Relaxed structures from a DFT study of these cases:
- bulk wurtzite GaN; stress-free
- bulk CsCl-type CoAl; stress-free
- a shorted capacitor of wurtzite GaN (0001) between CoAl(110) electrodes; 8 cation planes thick, CsCl-type CoAl strained to fit the film, abrupt single-domain model

They can include metastable forms, forms that only their symmetry keeps from distorting, and reference structures, such as a clean host or a free molecule. Many lattices were held, and may come from another functional. Learned potentials proposed many of the starting structures, and made any amorphous part.

A periodic stack of film and electrode (20 Al, 20 Co, 40 Ga and 40 N atoms), relaxed in r2SCAN+rVV10 with its third lattice vector free:
120
Lattice="0 5.5101 0 -7.9532 2.7551 0 3.3471 -1.8195 31.1401" pbc="T T T"
Ga -6.356 5.712 -0.003
Ga -7.918 2.96 0.094
Ga -4.801 2.96 0.098
N -1.598 2.94 1.933
N -3.154 5.695 1.93
N 0.008 0.205 2.018
N -4.762 2.961 2.02
N -6.353 5.699 1.958
Ga -1.592 1.117 2.62
Ga -6.353 3.882 2.648
Ga -3.16 3.873 2.622
Ga 0.004 3.856 2.6
Ga -4.754 6.611 2.597
N 0.009 3.862 4.548
N -4.757 6.617 4.547
N -1.585 1.116 4.56
N -6.352 3.869 4.58
N -3.164 3.872 4.562
Ga 0.006 0.19 5.204
Ga -4.756 2.944 5.203
Ga -1.577 2.949 5.21
Ga -6.35 5.71 5.208
Ga -3.172 5.707 5.213
N 0.008 0.193 7.146
N -4.76 2.948 7.147
N -6.352 5.708 7.149
N -1.58 2.95 7.151
N -3.171 5.705 7.152
Ga -1.579 1.114 7.798
Ga -6.354 3.868 7.792
Ga -3.172 3.868 7.798
Ga 0.01 3.868 7.799
Ga -4.762 6.623 7.801
N -1.584 1.113 9.739
N -6.355 3.868 9.735
N -3.174 3.867 9.739
N 0.008 3.869 9.739
N -4.765 6.621 9.742
Ga 0.007 0.197 10.385
Ga -4.766 2.949 10.386
Ga -1.583 2.95 10.386
Ga -6.357 5.703 10.39
Ga -3.174 5.703 10.39
N 0.005 0.193 12.328
N -1.585 2.948 12.326
N -4.768 2.951 12.327
N -6.359 5.703 12.332
N -3.176 5.702 12.333
Ga -1.584 1.113 12.976
Ga -6.36 3.866 12.981
Ga -3.175 3.861 12.978
Ga 0.002 3.868 12.98
Ga -4.769 6.626 12.977
N -1.588 1.116 14.918
N 1.588 1.106 14.924
N -3.179 3.854 14.921
N 0 3.867 14.923
N -4.772 6.628 14.917
Ga -3.18 5.695 15.54
Ga -0.006 0.192 15.577
Ga 1.594 2.944 15.559
Ga -4.774 2.954 15.587
Ga -1.585 2.95 15.587
N -0.036 0.188 17.522
N 1.613 2.935 17.497
N -4.784 2.961 17.539
N -1.573 2.954 17.538
N -3.193 5.677 17.47
Ga -4.748 6.62 18.126
Ga -1.653 1.108 18.167
Ga 0.052 3.86 18.227
Ga 1.545 1.108 18.258
Ga -3.171 3.868 18.296
Co -3.029 1.127 20.538
Al -5.013 2.543 20.544
Al -1.054 2.526 20.547
Co 0.946 1.135 20.629
Co 0.943 3.881 20.583
Al -5.013 5.223 20.581
Al -1.047 5.238 20.567
Co -3.033 3.889 20.679
Al 0.947 -0.255 22.562
Co -1.037 1.127 22.604
Al -3.031 2.489 22.563
Al 0.947 2.509 22.568
Co -5.018 3.878 22.639
Co -1.045 3.879 22.626
Al -3.03 5.273 22.564
Co -5.022 6.638 22.6
Co -3.029 1.118 24.571
Co 0.946 1.128 24.59
Al -5.021 2.503 24.603
Al -1.038 2.503 24.602
Co -3.029 3.89 24.586
Co 0.946 3.884 24.588
Al -5.021 5.261 24.604
Al -1.039 5.26 24.603
Al -3.028 2.498 26.524
Al 0.943 -0.235 26.595
Co -1.049 1.125 26.601
Al 0.954 2.521 26.593
Co -5.032 3.885 26.612
Co -1.028 3.886 26.61
Al -3.029 5.283 26.616
Co -5.006 6.635 26.598
Co -3.029 3.802 28.399
Co 0.931 1.209 28.531
Co 0.97 3.958 28.523
Al 2.87 -0.26 28.636
Co -3.025 1.314 28.557
Al -0.97 2.501 28.638
Al 3.016 2.473 28.703
Al -1.114 5.223 28.707
N 1.833 -0.724 30.395
N 0.095 2.027 30.398
N -3.011 2.026 30.512
N -4.627 4.838 30.585
N -1.395 4.841 30.591
Ga 1.721 1.131 31.112
Ga 0.209 3.884 31.108
